Relaxed crystal structures

ThNBr (P4/nmm), relaxed in rev-vdW-DF2:
{"group": "P4/nmm", "origin": 2, "cell": {"a": 4.099, "c": 7.536}, "sites": [["Th", "2c", 0.25, 0.25, 0.1527], ["N", "2a", 0.75, 0.25, 0], ["Br", "2c", 0.25, 0.25, 0.6319]]}

ThNCl (P4/nmm), relaxed in rev-vdW-DF2:
{"group": "P4/nmm", "origin": 2, "cell": {"a": 4.075, "c": 6.952}, "sites": [["Th", "2c", 0.25, 0.25, 0.1669], ["N", "2a", 0.75, 0.25, 0], ["Cl", "2c", 0.25, 0.25, 0.6225]]}

LaTeCl (P4/nmm), relaxed in rev-vdW-DF2:
{"group": "P4/nmm", "origin": 2, "cell": {"a": 4.517, "c": 8.278}, "sites": [["La", "2c", 0.25, 0.25, 0.2404], ["Cl", "2a", 0.75, 0.25, 0], ["Te", "2c", 0.25, 0.25, 0.6383]]}

LiMgN (P4/nmm), relaxed in rev-vdW-DF2:
{"group": "P4/nmm", "origin": 2, "cell": {"a": 3.824, "c": 4.943}, "sites": [["N", "2c", 0.25, 0.25, 0.1831], ["Mg", "2a", 0.75, 0.25, 0], ["Li", "2c", 0.25, 0.25, 0.5648]]}

LiBeAs (P4/nmm), relaxed in rev-vdW-DF2:
{"group": "P4/nmm", "origin": 2, "cell": {"a": 3.737, "c": 6.157}, "sites": [["As", "2c", 0.25, 0.25, 0.2243], ["Be", "2a", 0.75, 0.25, 0], ["Li", "2c", 0.25, 0.25, 0.652]]}

LiCaN (P4/nmm), relaxed in rev-vdW-DF2:
{"group": "P4/nmm", "origin": 2, "cell": {"a": 3.529, "c": 5.73}, "sites": [["N", "2c", 0.25, 0.25, 0.2277], ["Li", "2a", 0.75, 0.25, 0], ["Ca", "2c", 0.25, 0.25, 0.6646]]}

NaSrN (P4/nmm), relaxed in rev-vdW-DF2:
{"group": "P4/nmm", "origin": 2, "cell": {"a": 3.928, "c": 6.69}, "sites": [["N", "2c", 0.25, 0.25, 0.2615], ["Na", "2a", 0.75, 0.25, 0], ["Sr", "2c", 0.25, 0.25, 0.6431]]}

NaBaN (P4/nmm), relaxed in rev-vdW-DF2:
{"group": "P4/nmm", "origin": 2, "cell": {"a": 4.058, "c": 6.942}, "sites": [["N", "2c", 0.25, 0.25, 0.246], ["Na", "2a", 0.75, 0.25, 0], ["Ba", "2c", 0.25, 0.25, 0.6424]]}

ThNI (P4/nmm), relaxed in rev-vdW-DF2:
{"group": "P4/nmm", "origin": 2, "cell": {"a": 4.108, "c": 9.222}, "sites": [["Th", "2c", 0.25, 0.25, 0.1237], ["N", "2a", 0.75, 0.25, 0], ["I", "2c", 0.25, 0.25, 0.6635]]}

LiMgN (P4/nmm), relaxed in rev-vdW-DF2:
{"group": "P4/nmm", "origin": 2, "cell": {"a": 3.192, "c": 5.514}, "sites": [["N", "2c", 0.25, 0.25, 0.251], ["Li", "2a", 0.75, 0.25, 0], ["Mg", "2c", 0.25, 0.25, 0.645]]}

NaCaAs (P4/nmm), relaxed in rev-vdW-DF2:
{"group": "P4/nmm", "origin": 2, "cell": {"a": 4.32, "c": 7.833}, "sites": [["As", "2c", 0.25, 0.25, 0.2663], ["Na", "2a", 0.75, 0.25, 0], ["Ca", "2c", 0.25, 0.25, 0.6424]]}

LiBeN (P4/nmm), relaxed in rev-vdW-DF2:
{"group": "P4/nmm", "origin": 2, "cell": {"a": 3.005, "c": 4.789}, "sites": [["N", "2c", 0.25, 0.25, 0.1924], ["Be", "2a", 0.75, 0.25, 0], ["Li", "2c", 0.25, 0.25, 0.6208]]}

LiBeN (Pbcm), relaxed in rev-vdW-DF2:
{"group": "Pbcm", "cell": {"a": 4.771, "b": 4.28, "c": 4.246}, "sites": [["Li", "4d", 0.1183, 0.0414, 0.25], ["Be", "4c", 0.5106, 0.25, 0], ["N", "4d", 0.308, 0.4957, 0.25]]}
